Relaxed structures from a DFT study of Ru(chd) adsorbed on Ru(0001) precovered with 7.5 CO per nm²

They can include metastable forms and reference structures, such as a clean host or a free molecule. Learned potentials proposed many of the starting structures, and made any amorphous part.

A slab (C18H8O12Ru101), relaxed in rev-vdW-DF2 with the first 50 atoms held:
139
Lattice="13.5531 0 0 -6.7765 11.7373 0 0 0 25" pbc="T T F"
Ru 0 1.565 6
Ru 2.711 1.565 6
Ru 5.421 1.565 6
Ru 8.132 1.565 6
Ru 10.842 1.565 6
Ru -1.355 3.912 6
Ru 1.355 3.912 6
Ru 4.066 3.912 6
Ru 6.777 3.912 6
Ru 9.487 3.912 6
Ru -2.711 6.26 6
Ru 0 6.26 6
Ru 2.711 6.26 6
Ru 5.421 6.26 6
Ru 8.132 6.26 6
Ru -4.066 8.607 6
Ru -1.355 8.607 6
Ru 1.355 8.607 6
Ru 4.066 8.607 6
Ru 6.776 8.607 6
Ru -5.421 10.955 6
Ru -2.711 10.955 6
Ru 0 10.955 6
Ru 2.711 10.955 6
Ru 5.421 10.955 6
Ru 1.355 0.782 8.138
Ru 4.066 0.782 8.138
Ru 6.777 0.782 8.138
Ru 9.487 0.782 8.138
Ru 12.198 0.782 8.138
Ru 0 3.13 8.138
Ru 2.711 3.13 8.138
Ru 5.421 3.13 8.138
Ru 8.132 3.13 8.138
Ru 10.843 3.13 8.138
Ru -1.355 5.477 8.138
Ru 1.355 5.477 8.138
Ru 4.066 5.477 8.138
Ru 6.777 5.477 8.138
Ru 9.487 5.477 8.138
Ru -2.711 7.825 8.138
Ru 0 7.825 8.138
Ru 2.711 7.825 8.138
Ru 5.421 7.825 8.138
Ru 8.132 7.825 8.138
Ru -4.066 10.172 8.138
Ru -1.355 10.172 8.138
Ru 1.355 10.172 8.138
Ru 4.066 10.172 8.138
Ru 6.777 10.172 8.138
Ru 0.005 1.557 10.238
Ru 1.349 3.926 10.243
Ru 4.07 3.908 10.248
Ru 8.124 6.247 10.228
Ru 2.707 1.549 10.253
Ru 8.132 1.537 10.256
Ru 5.432 1.569 10.272
Ru 10.842 1.573 10.256
Ru -1.363 3.905 10.253
Ru 6.776 3.915 10.256
Ru 9.505 3.92 10.259
Ru -2.708 6.27 10.273
Ru 0.012 6.254 10.26
Ru 2.702 6.257 10.267
Ru 5.423 6.25 10.25
Ru -4.064 8.599 10.294
Ru -1.347 8.605 10.259
Ru 1.352 8.589 10.259
Ru 4.051 8.614 10.258
Ru 6.796 8.609 10.251
Ru 5.424 10.941 10.268
Ru -5.429 10.961 10.28
Ru -2.689 10.959 10.268
Ru -0.008 10.956 10.255
Ru 2.728 10.961 10.255
Ru 1.379 0.765 12.317
Ru 9.496 0.761 12.314
Ru 10.852 3.111 12.338
Ru -1.355 10.147 12.325
Ru 6.823 10.148 12.338
Ru 4.053 10.16 12.316
Ru 6.802 0.75 12.379
Ru 12.197 0.742 12.442
Ru 4.037 0.753 12.384
Ru -0.003 3.1 12.399
Ru 2.695 3.106 12.393
Ru 5.427 3.119 12.416
Ru 8.173 3.064 12.4
Ru 4.1 5.451 12.434
Ru 6.773 5.45 12.448
Ru 8.056 7.801 12.384
Ru -2.659 7.858 12.371
Ru -0.042 7.866 12.361
Ru 2.729 7.856 12.359
Ru 5.427 7.877 12.424
Ru 1.368 10.155 12.444
Ru -4.058 10.281 12.356
Ru -1.388 5.477 12.454
Ru 1.357 5.475 12.472
Ru 9.496 5.453 12.483
C 5.46 1.55 13.796
C 2.79 6.211 13.842
C -0.069 6.22 13.85
C 5.386 4.83 13.961
C -2.703 5.044 13.992
C 8.109 5.698 13.995
Ru -4.322 8.657 14.248
C 12.097 0.221 14.257
C 8.389 2.677 14.257
C -0.216 3.022 14.289
C 2.738 3.007 14.294
C 5.437 8.103 14.306
C 1.378 10.149 14.334
H -1.585 10.322 14.861
O 5.507 1.428 14.983
O -0.051 6.471 15.016
O 2.803 6.491 14.997
O 5.384 4.72 15.135
H 3.43 0.044 15.205
O -2.69 4.867 15.16
O 8.066 5.771 15.175
O 8.519 2.48 15.387
O 2.782 2.949 15.445
O -0.335 2.997 15.437
O 5.281 11.662 15.38
H -1.699 7.872 15.511
O 5.449 8.233 15.456
O 1.376 10.139 15.492
C -2.517 8.573 15.693
H -5.592 10.822 15.66
C -2.161 10.037 15.768
C -4.689 10.216 15.774
C -3.387 10.957 15.932
C -3.686 8.07 16.296
C -4.839 8.914 16.334
H -3.779 7.007 16.529
H 7.745 8.514 16.636
H -1.447 10.168 16.603
H -3.381 11.438 16.928

A slab (C18H8O12Ru101), relaxed in rev-vdW-DF2 with the first 50 atoms held:
139
Lattice="13.5531 0 0 -6.7765 11.7373 0 0 0 25" pbc="T T F"
Ru 0 1.565 6
Ru 2.711 1.565 6
Ru 5.421 1.565 6
Ru 8.132 1.565 6
Ru 10.842 1.565 6
Ru -1.355 3.912 6
Ru 1.355 3.912 6
Ru 4.066 3.912 6
Ru 6.777 3.912 6
Ru 9.487 3.912 6
Ru -2.711 6.26 6
Ru 0 6.26 6
Ru 2.711 6.26 6
Ru 5.421 6.26 6
Ru 8.132 6.26 6
Ru -4.066 8.607 6
Ru -1.355 8.607 6
Ru 1.355 8.607 6
Ru 4.066 8.607 6
Ru 6.776 8.607 6
Ru -5.421 10.955 6
Ru -2.711 10.955 6
Ru 0 10.955 6
Ru 2.711 10.955 6
Ru 5.421 10.955 6
Ru 1.355 0.782 8.138
Ru 4.066 0.782 8.138
Ru 6.777 0.782 8.138
Ru 9.487 0.782 8.138
Ru 12.198 0.782 8.138
Ru 0 3.13 8.138
Ru 2.711 3.13 8.138
Ru 5.421 3.13 8.138
Ru 8.132 3.13 8.138
Ru 10.843 3.13 8.138
Ru -1.355 5.477 8.138
Ru 1.355 5.477 8.138
Ru 4.066 5.477 8.138
Ru 6.777 5.477 8.138
Ru 9.487 5.477 8.138
Ru -2.711 7.825 8.138
Ru 0 7.825 8.138
Ru 2.711 7.825 8.138
Ru 5.421 7.825 8.138
Ru 8.132 7.825 8.138
Ru -4.066 10.172 8.138
Ru -1.355 10.172 8.138
Ru 1.355 10.172 8.138
Ru 4.066 10.172 8.138
Ru 6.777 10.172 8.138
Ru -1.343 3.916 10.248
Ru 8.156 6.261 10.242
Ru -2.707 10.944 10.242
Ru 2.701 10.949 10.245
Ru -0.006 1.572 10.273
Ru 2.72 1.567 10.256
Ru 5.422 1.579 10.256
Ru 8.142 1.576 10.254
Ru 10.845 1.563 10.251
Ru 1.364 3.899 10.261
Ru 4.077 3.906 10.278
Ru 6.764 3.907 10.254
Ru 9.484 3.92 10.256
Ru -2.714 6.249 10.276
Ru -0.007 6.276 10.261
Ru 2.708 6.265 10.259
Ru 5.421 6.271 10.256
Ru -4.067 8.616 10.309
Ru -1.342 8.622 10.278
Ru 1.364 8.625 10.259
Ru 4.064 8.601 10.26
Ru 6.767 8.611 10.258
Ru -5.402 10.946 10.259
Ru 0.002 10.95 10.251
Ru 5.436 10.976 10.258
Ru 12.199 0.792 12.321
Ru 0.019 3.132 12.319
Ru -1.361 5.506 12.316
Ru 9.499 5.512 12.34
Ru 5.442 7.832 12.334
Ru -1.371 10.165 12.322
Ru 6.807 10.155 12.332
Ru 1.318 0.789 12.44
Ru 4.051 0.762 12.418
Ru 6.778 0.759 12.411
Ru 9.51 0.762 12.401
Ru 2.689 3.135 12.378
Ru 5.427 3.134 12.392
Ru 8.127 3.146 12.411
Ru 10.896 3.165 12.433
Ru 1.297 5.447 12.423
Ru 4.057 5.505 12.445
Ru 6.796 5.51 12.421
Ru -2.597 7.765 12.361
Ru -0.038 7.821 12.371
Ru 8.063 7.788 12.373
Ru -4.055 10.227 12.377
Ru 1.354 10.17 12.385
Ru 4.127 10.178 12.416
Ru 2.721 7.812 12.463
C 4.077 3.987 13.821
C 1.459 8.677 13.835
C 3.668 6.866 14.006
C 0.696 0.84 14.226
Ru -4.178 8.368 14.228
C 4.74 9.925 14.199
C 6.744 0.437 14.276
C 9.779 0.628 14.279
C 3.752 0.874 14.284
C 8.137 3.212 14.306
C 11.279 3.448 14.261
C 0.958 5.32 14.289
C 6.622 5.745 14.291
O 4.052 3.817 15
O 1.235 8.71 15.007
O 3.79 6.915 15.176
O 0.367 0.85 15.342
O 5.062 9.792 15.308
O 6.726 0.248 15.419
O 9.929 0.584 15.424
O 3.601 0.957 15.429
O -2.07 3.614 15.393
O 0.762 5.263 15.428
O 6.489 5.865 15.434
O 8.158 3.255 15.461
H -2.52 6.281 15.484
H -2.156 10.373 15.539
H -1.09 8.321 15.622
C -2.951 7.251 15.741
C -4.139 9.706 16.013
H -4.641 10.674 15.983
C 9.244 7.283 16.145
H 8.637 6.379 16.189
C -2.001 8.312 16.235
C -4.92 8.562 16.305
C -2.647 9.717 16.27
H 7.551 8.634 16.449
H -1.678 8.007 17.248
H -2.479 10.202 17.249

A slab (C18H8O12Ru101), relaxed in rev-vdW-DF2 with the first 50 atoms held:
139
Lattice="13.5531 0 0 -6.7765 11.7373 0 0 0 25" pbc="T T F"
Ru 0 1.565 6
Ru 2.711 1.565 6
Ru 5.421 1.565 6
Ru 8.132 1.565 6
Ru 10.842 1.565 6
Ru -1.355 3.912 6
Ru 1.355 3.912 6
Ru 4.066 3.912 6
Ru 6.777 3.912 6
Ru 9.487 3.912 6
Ru -2.711 6.26 6
Ru 0 6.26 6
Ru 2.711 6.26 6
Ru 5.421 6.26 6
Ru 8.132 6.26 6
Ru -4.066 8.607 6
Ru -1.355 8.607 6
Ru 1.355 8.607 6
Ru 4.066 8.607 6
Ru 6.776 8.607 6
Ru -5.421 10.955 6
Ru -2.711 10.955 6
Ru 0 10.955 6
Ru 2.711 10.955 6
Ru 5.421 10.955 6
Ru 1.355 0.782 8.138
Ru 4.066 0.782 8.138
Ru 6.777 0.782 8.138
Ru 9.487 0.782 8.138
Ru 12.198 0.782 8.138
Ru 0 3.13 8.138
Ru 2.711 3.13 8.138
Ru 5.421 3.13 8.138
Ru 8.132 3.13 8.138
Ru 10.843 3.13 8.138
Ru -1.355 5.477 8.138
Ru 1.355 5.477 8.138
Ru 4.066 5.477 8.138
Ru 6.777 5.477 8.138
Ru 9.487 5.477 8.138
Ru -2.711 7.825 8.138
Ru 0 7.825 8.138
Ru 2.711 7.825 8.138
Ru 5.421 7.825 8.138
Ru 8.132 7.825 8.138
Ru -4.066 10.172 8.138
Ru -1.355 10.172 8.138
Ru 1.355 10.172 8.138
Ru 4.066 10.172 8.138
Ru 6.777 10.172 8.138
Ru 0.004 1.563 10.248
Ru 5.418 1.58 10.247
Ru 8.144 1.556 10.239
Ru 0.003 6.252 10.232
Ru 5.435 6.257 10.238
Ru 6.776 8.611 10.239
Ru -0.007 10.943 10.246
Ru 2.724 10.958 10.23
Ru 2.705 1.564 10.26
Ru 10.846 1.567 10.256
Ru -1.359 3.904 10.259
Ru 1.362 3.926 10.258
Ru 4.075 3.902 10.267
Ru 6.768 3.917 10.297
Ru 9.5 3.907 10.28
Ru 8.122 6.249 10.262
Ru -2.699 6.266 10.26
Ru 2.701 6.276 10.256
Ru -4.069 8.616 10.31
Ru -1.351 8.615 10.259
Ru 1.361 8.607 10.276
Ru 4.053 8.608 10.253
Ru 5.418 10.941 10.265
Ru -5.418 10.961 10.272
Ru -2.692 10.952 10.254
Ru 1.363 0.761 12.318
Ru 2.708 3.139 12.311
Ru 1.377 5.474 12.35
Ru 9.502 5.526 12.346
Ru 2.742 7.801 12.313
Ru 6.804 10.157 12.328
Ru 12.254 0.737 12.426
Ru 4.039 0.797 12.448
Ru 6.749 0.785 12.376
Ru 9.49 0.806 12.441
Ru 0.062 3.107 12.428
Ru 5.419 3.132 12.388
Ru 8.124 3.123 12.402
Ru 4.032 5.468 12.423
Ru 6.782 5.494 12.381
Ru -2.669 7.797 12.366
Ru 5.419 7.837 12.439
Ru 8.057 7.782 12.366
Ru -0.02 7.854 12.449
Ru 4.091 10.143 12.358
Ru -1.367 10.162 12.356
Ru 1.34 10.154 12.432
Ru -4.065 10.271 12.37
Ru 10.794 3.152 12.468
Ru -1.379 5.482 12.46
C 6.895 3.965 13.825
C 2.674 10.949 13.829
C -0.092 6.335 13.869
C 9.728 2.107 13.996
C -2.327 4.51 13.988
C 0.326 9.229 13.967
Ru -4.293 8.507 14.231
C 12.527 0.349 14.263
C 6.725 0.737 14.283
C 3.693 1.179 14.265
C 0.431 3.065 14.291
C 3.751 5.177 14.28
C 5.31 7.882 14.319
O 6.767 4.011 15.009
O 0.158 6.211 15.025
O 2.922 10.8 14.983
O 0.208 9.326 15.14
O 9.628 2.165 15.167
O -2.437 4.552 15.163
O 12.702 0.119 15.386
O 6.723 0.706 15.435
O 3.498 1.392 15.391
O 0.641 3.037 15.427
O 3.594 5.006 15.413
O 5.235 7.903 15.476
H -2.299 10.386 15.561
H -4.773 11.051 15.669
H -3.14 6.438 15.925
C -4.396 10.047 15.872
C -3.495 7.463 16.03
C 8.209 9.034 16.134
H 7.141 9.252 16.108
H 7.944 6.86 16.173
C 8.664 7.682 16.175
H -1.516 8.284 16.226
C -2.957 9.93 16.319
C -2.528 8.472 16.603
H -2.833 10.562 17.218
H -2.487 8.293 17.693

A slab (C18H8O12Ru101), relaxed in rev-vdW-DF2 with the first 50 atoms held:
139
Lattice="13.5531 0 0 -6.7765 11.7373 0 0 0 25" pbc="T T F"
Ru 0 1.565 6
Ru 2.711 1.565 6
Ru 5.421 1.565 6
Ru 8.132 1.565 6
Ru 10.842 1.565 6
Ru -1.355 3.912 6
Ru 1.355 3.912 6
Ru 4.066 3.912 6
Ru 6.777 3.912 6
Ru 9.487 3.912 6
Ru -2.711 6.26 6
Ru 0 6.26 6
Ru 2.711 6.26 6
Ru 5.421 6.26 6
Ru 8.132 6.26 6
Ru -4.066 8.607 6
Ru -1.355 8.607 6
Ru 1.355 8.607 6
Ru 4.066 8.607 6
Ru 6.776 8.607 6
Ru -5.421 10.955 6
Ru -2.711 10.955 6
Ru 0 10.955 6
Ru 2.711 10.955 6
Ru 5.421 10.955 6
Ru 1.355 0.782 8.138
Ru 4.066 0.782 8.138
Ru 6.777 0.782 8.138
Ru 9.487 0.782 8.138
Ru 12.198 0.782 8.138
Ru 0 3.13 8.138
Ru 2.711 3.13 8.138
Ru 5.421 3.13 8.138
Ru 8.132 3.13 8.138
Ru 10.843 3.13 8.138
Ru -1.355 5.477 8.138
Ru 1.355 5.477 8.138
Ru 4.066 5.477 8.138
Ru 6.777 5.477 8.138
Ru 9.487 5.477 8.138
Ru -2.711 7.825 8.138
Ru 0 7.825 8.138
Ru 2.711 7.825 8.138
Ru 5.421 7.825 8.138
Ru 8.132 7.825 8.138
Ru -4.066 10.172 8.138
Ru -1.355 10.172 8.138
Ru 1.355 10.172 8.138
Ru 4.066 10.172 8.138
Ru 6.777 10.172 8.138
Ru 5.402 1.561 10.234
Ru 10.83 1.559 10.235
Ru 6.769 3.901 10.245
Ru 9.495 3.934 10.246
Ru 2.71 6.244 10.244
Ru -4.069 8.61 10.24
Ru -1.356 8.603 10.244
Ru 5.435 10.957 10.241
Ru 0.008 1.571 10.251
Ru 2.721 1.554 10.261
Ru 8.138 1.557 10.262
Ru -1.343 3.907 10.265
Ru 1.342 3.92 10.257
Ru 4.071 3.914 10.254
Ru -2.722 6.256 10.261
Ru 0 6.266 10.287
Ru 5.415 6.254 10.263
Ru 8.137 6.266 10.263
Ru 1.353 8.602 10.253
Ru 4.059 8.609 10.302
Ru 6.775 8.6 10.275
Ru 0.005 10.948 10.274
Ru -5.427 10.957 10.266
Ru -2.703 10.961 10.251
Ru 2.708 10.967 10.278
Ru 1.364 0.796 12.311
Ru 0.019 3.11 12.315
Ru 6.763 10.152 12.329
Ru 4.04 0.774 12.37
Ru 6.807 0.768 12.432
Ru 9.488 0.779 12.37
Ru 12.218 0.773 12.439
Ru 2.665 3.132 12.431
Ru 8.177 3.142 12.381
Ru 5.418 3.151 12.425
Ru 10.875 3.166 12.424
Ru -1.36 5.476 12.385
Ru 1.396 5.483 12.379
Ru 4.054 5.489 12.356
Ru 6.738 5.476 12.444
Ru 9.49 5.477 12.368
Ru -2.722 7.806 12.406
Ru 0.008 7.831 12.387
Ru 2.639 7.782 12.357
Ru 5.45 7.814 12.366
Ru 8.104 7.844 12.383
Ru -1.342 10.146 12.407
Ru -4.099 10.189 12.43
Ru 1.404 10.167 12.428
Ru 4.1 10.259 12.363
C 5.462 1.598 13.829
C 0.035 6.209 13.787
C 8.062 0.027 13.887
C 5.591 4.548 13.937
C 7.887 6.343 13.858
C 11.258 3.599 14.234
Ru 3.902 8.908 14.241
C 12.381 0.711 14.315
C 8.286 3.123 14.287
C 2.49 3.238 14.316
C -2.781 7.58 14.295
C -1.233 10.097 14.302
C -4.545 10.317 14.266
O 5.247 1.472 14.993
O 0.029 6.237 14.983
O 8.066 6.389 15.035
O 8.222 0.05 15.065
O 5.472 4.604 15.113
O 8.319 3.117 15.439
O -2.095 3.798 15.359
O -2.799 7.456 15.442
O -4.804 10.378 15.396
O 12.488 0.681 15.47
O 2.394 3.312 15.466
H 3.881 6.199 15.534
O -1.153 10.079 15.454
H 6.073 7.519 15.742
C 5.079 7.931 15.926
H 1.554 9.431 15.892
C 2.545 8.996 16.027
C 4.957 9.313 16.168
C 3.643 9.882 16.171
H 5.833 9.963 16.152
H 3.512 10.965 16.159
H 1.816 6.985 16.265
C 3.997 6.955 16.323
C 2.638 7.617 16.624
H 4.371 6.385 17.193
H 2.493 7.727 17.715
